Relaxed structures: Fm-3m NaCl(100) on I41/amd ScPO4(110)

5 cells of NaCl(100) on 3 of ScPO4(110), with [001] along [001]; the film is strained by +4.4% and +0.3% in the plane and −0.7% along its normal. The learned potential PET-MAD placed the film on the substrate, for up to three pairs of terminations. DFT then relaxed up to 6 Å on each side of the interface, with the rest of the substrate held and the rest of the film rigid, and the same atoms of each slab alone.

The interface (35 Cl, 35 Na, 96 O, 24 P and 24 Sc atoms), relaxed in r2SCAN+rVV10:
214
Lattice="3.0715 4.9168 0 -13.342 4.9168 0 0 0 50.4" pbc="T T F"
O -6.64 3.771 6.648
O -1.169 3.771 6.648
O -9.04 8.688 6.648
O -1.218 1.14 6.657
O -9.089 6.057 6.657
O -3.618 6.057 6.657
P -6.671 2.458 7.44
P -1.2 2.458 7.44
P -9.071 7.375 7.44
Sc -10.608 4.914 7.675
Sc -5.137 4.914 7.675
Sc 0.334 4.914 7.675
O -2.478 2.186 8.327
O -5.401 2.737 8.339
O 0.07 2.737 8.339
O -10.349 7.103 8.327
O -4.878 7.103 8.327
O -7.801 7.654 8.339
O -9.117 4.567 9.069
O -3.646 4.567 9.069
O 1.826 4.567 9.069
O -12.102 5.27 9.062
O -6.631 5.27 9.062
O -1.16 5.27 9.062
P -0.001 0.001 9.9
Sc -3.936 2.459 9.85
Sc 1.536 2.459 9.85
P -7.872 4.917 9.9
P -2.401 4.917 9.9
Sc -6.335 7.376 9.85
O -0.18 1.271 10.733
O -7.689 3.644 10.728
O -2.217 3.644 10.728
O -8.051 6.188 10.733
O -2.579 6.188 10.733
O -10.088 8.561 10.728
O -2.922 1.269 11.357
O -4.946 3.646 11.358
O 0.525 3.646 11.358
O -10.793 6.186 11.357
O -5.322 6.186 11.357
O -7.346 8.563 11.358
Sc -6.671 2.458 12.202
Sc -1.2 2.458 12.202
P -10.607 4.917 12.202
P -5.135 4.917 12.202
P 0.336 4.917 12.202
Sc -9.071 7.375 12.202
O -11.833 4.537 13.04
O -6.361 4.537 13.04
O -0.89 4.537 13.04
O -9.38 5.297 13.04
O -3.909 5.297 13.04
O 1.562 5.297 13.04
O -5.162 2.078 13.683
O 0.31 2.078 13.683
O -2.709 2.838 13.683
O -7.561 6.995 13.683
O -10.58 7.755 13.683
O -5.109 7.755 13.683
Sc 0 0 14.522
P -3.935 2.458 14.522
P 1.536 2.458 14.522
Sc -7.871 4.917 14.522
Sc -2.4 4.917 14.522
P -6.335 7.375 14.522
O -9.603 3.727 15.36
O -4.132 3.727 15.36
O 1.339 3.727 15.36
O -11.61 6.107 15.36
O -6.139 6.107 15.36
O -0.668 6.107 15.36
O -1.004 1.19 16.003
O -6.867 3.727 16.003
O -1.396 3.727 16.003
O -8.874 6.107 16.003
O -3.403 6.107 16.003
O -9.267 8.644 16.003
P -6.671 2.458 16.842
P -1.2 2.458 16.842
Sc -10.607 4.917 16.842
Sc -5.135 4.917 16.842
Sc 0.336 4.917 16.842
P -9.071 7.375 16.842
O -2.426 2.078 17.68
O -5.445 2.838 17.68
O 0.026 2.838 17.68
O -10.297 6.995 17.68
O -4.826 6.995 17.68
O -7.844 7.755 17.68
O -9.097 4.537 18.323
O -3.626 4.537 18.323
O 1.845 4.537 18.323
O -12.116 5.297 18.323
O -6.645 5.297 18.323
O -1.173 5.297 18.323
P 0 0 19.162
Sc -3.935 2.458 19.162
Sc 1.536 2.458 19.162
P -7.871 4.917 19.162
P -2.4 4.917 19.162
Sc -6.335 7.375 19.162
O -0.191 1.268 20.017
O -7.682 3.647 20.003
O -2.208 3.646 20.015
O -8.059 6.19 19.996
O -2.596 6.191 19.998
O -10.08 8.559 19.998
O -4.974 3.665 20.61
O -10.779 6.177 20.61
O -5.356 6.206 20.646
O -7.321 8.549 20.632
O -2.92 1.264 20.67
O 0.531 3.631 20.685
Sc -6.711 2.475 21.48
Sc -1.191 2.454 21.524
P -10.57 4.914 21.455
P -5.166 4.922 21.461
P 0.336 4.911 21.509
Sc -9.05 7.354 21.475
O -11.836 4.546 22.261
O -0.906 4.538 22.346
O -6.378 4.552 22.325
O -9.344 5.288 22.292
O -3.912 5.289 22.276
O 1.575 5.282 22.354
O -5.211 2.125 22.887
O -10.542 7.71 22.937
O -2.675 2.723 23.049
O -7.614 7.037 22.999
O -5.088 7.737 23.023
O 0.273 2.176 23.137
Sc -13.264 4.893 23.677
Sc -2.488 4.917 23.692
P -4.013 2.452 23.832
Sc -7.811 4.895 23.835
P -11.714 7.341 23.908
P -6.379 7.447 23.867
O -4.089 3.772 24.592
O -9.602 3.867 24.589
O -11.598 5.973 24.583
O -1.02 6.103 24.703
O -6.261 6.18 24.713
O 1.701 3.685 24.796
Cl -7.14 3.706 26.166
Na -10.433 5.011 26.518
Cl -8.723 7.361 26.728
Na -5.852 6.107 26.929
Na -4.828 2.362 26.969
Na 2.278 3.849 27.212
Cl -3.351 4.939 27.195
Cl 0.728 1.49 27.35
Na -1.26 3.241 27.425
Cl 0.329 5.665 27.405
Cl -9.945 5.001 29.749
Cl -6.054 6.138 29.739
Na -8.48 7.495 29.71
Cl -5.216 2.33 29.879
Na -7.582 3.68 29.921
Na -3.625 4.738 29.911
Na 0.225 5.641 30.011
Na -12.343 6.466 29.979
Cl -10.801 8.912 29.973
Cl -1.329 3.194 30.06
Cl 1.027 1.673 32.686
Na -5.231 2.164 32.686
Na -1.334 3.148 32.686
Cl -7.592 3.639 32.686
Na 2.563 4.131 32.686
Cl -3.695 4.623 32.686
Na -9.953 5.114 32.686
Cl 0.202 5.606 32.686
Na -6.056 6.098 32.686
Cl -8.418 7.573 32.686
Na 1.027 1.673 35.443
Cl -5.231 2.164 35.443
Cl -1.334 3.148 35.443
Na -7.592 3.639 35.443
Cl 2.563 4.131 35.443
Na -3.695 4.623 35.443
Cl -9.953 5.114 35.443
Na 0.202 5.606 35.443
Cl -6.056 6.098 35.443
Na -8.418 7.573 35.443
Cl 1.027 1.673 38.199
Na -5.231 2.164 38.199
Na -1.334 3.148 38.199
Cl -7.592 3.639 38.199
Na 2.563 4.131 38.199
Cl -3.695 4.623 38.199
Na -9.953 5.114 38.199
Cl 0.202 5.606 38.199
Na -6.056 6.098 38.199
Cl -8.418 7.573 38.199
Cl -5.231 2.16 40.946
Cl -1.334 3.143 40.946
Cl 2.563 4.126 40.946
Cl -9.954 5.11 40.946
Cl -6.056 6.093 40.946
Na 1.04 1.678 40.976
Na -7.58 3.645 40.976
Na -3.683 4.628 40.976
Na 0.214 5.612 40.976
Na -8.405 7.578 40.976
Na -5.227 2.162 43.663
Na -1.33 3.146 43.663
Na 2.567 4.129 43.663
Na -9.95 5.112 43.663
Na -6.052 6.096 43.663
Cl 1.029 1.668 43.765
Cl -7.59 3.635 43.765
Cl -3.693 4.618 43.765
Cl 0.204 5.602 43.765
Cl -8.416 7.568 43.765

The strained slab of Fm-3m NaCl(100) alone (35 Cl and 35 Na atoms), relaxed in r2SCAN+rVV10:
70
Lattice="3.0715 4.9168 0 -13.342 4.9168 0 0 0 30.24" pbc="T T F"
Cl 1.024 1.668 6.801
Cl -7.596 3.628 6.806
Cl -3.703 4.609 6.8
Cl 0.195 5.594 6.799
Cl -8.421 7.561 6.801
Na -5.233 2.157 6.905
Na -1.334 3.137 6.904
Na 2.547 4.104 6.905
Na -9.952 5.104 6.906
Na -6.062 6.084 6.906
Na 1.02 1.661 9.58
Cl -5.238 2.154 9.616
Cl -1.341 3.139 9.615
Na -7.597 3.63 9.581
Cl 2.557 4.125 9.616
Na -3.699 4.615 9.58
Cl -9.96 5.107 9.618
Na 0.197 5.599 9.58
Cl -6.062 6.088 9.618
Na -8.422 7.564 9.583
Cl 1.021 1.669 12.362
Na -5.238 2.161 12.362
Na -1.341 3.144 12.362
Cl -7.599 3.636 12.362
Na 2.556 4.127 12.362
Cl -3.702 4.619 12.362
Na -9.96 5.111 12.362
Cl 0.195 5.603 12.362
Na -6.063 6.094 12.362
Cl -8.424 7.569 12.362
Na 1.021 1.669 15.118
Cl -5.238 2.161 15.118
Cl -1.341 3.144 15.118
Na -7.599 3.636 15.118
Cl 2.556 4.127 15.118
Na -3.702 4.619 15.118
Cl -9.96 5.111 15.118
Na 0.195 5.603 15.118
Cl -6.063 6.094 15.118
Na -8.424 7.569 15.118
Cl 1.021 1.669 17.875
Na -5.238 2.161 17.875
Na -1.341 3.144 17.875
Cl -7.599 3.636 17.875
Na 2.556 4.127 17.875
Cl -3.702 4.619 17.875
Na -9.96 5.111 17.875
Cl 0.195 5.603 17.875
Na -6.063 6.094 17.875
Cl -8.424 7.569 17.875
Cl -5.238 2.156 20.622
Cl -1.341 3.139 20.622
Cl 2.556 4.123 20.622
Cl -9.96 5.106 20.622
Cl -6.063 6.089 20.622
Na 1.033 1.674 20.651
Na -7.586 3.641 20.651
Na -3.689 4.625 20.651
Na 0.208 5.608 20.651
Na -8.412 7.575 20.651
Na -5.234 2.159 23.338
Na -1.337 3.142 23.338
Na 2.56 4.125 23.338
Na -9.956 5.109 23.338
Na -6.059 6.092 23.338
Cl 1.023 1.664 23.441
Cl -7.597 3.631 23.441
Cl -3.7 4.615 23.441
Cl 0.197 5.598 23.441
Cl -8.422 7.565 23.441
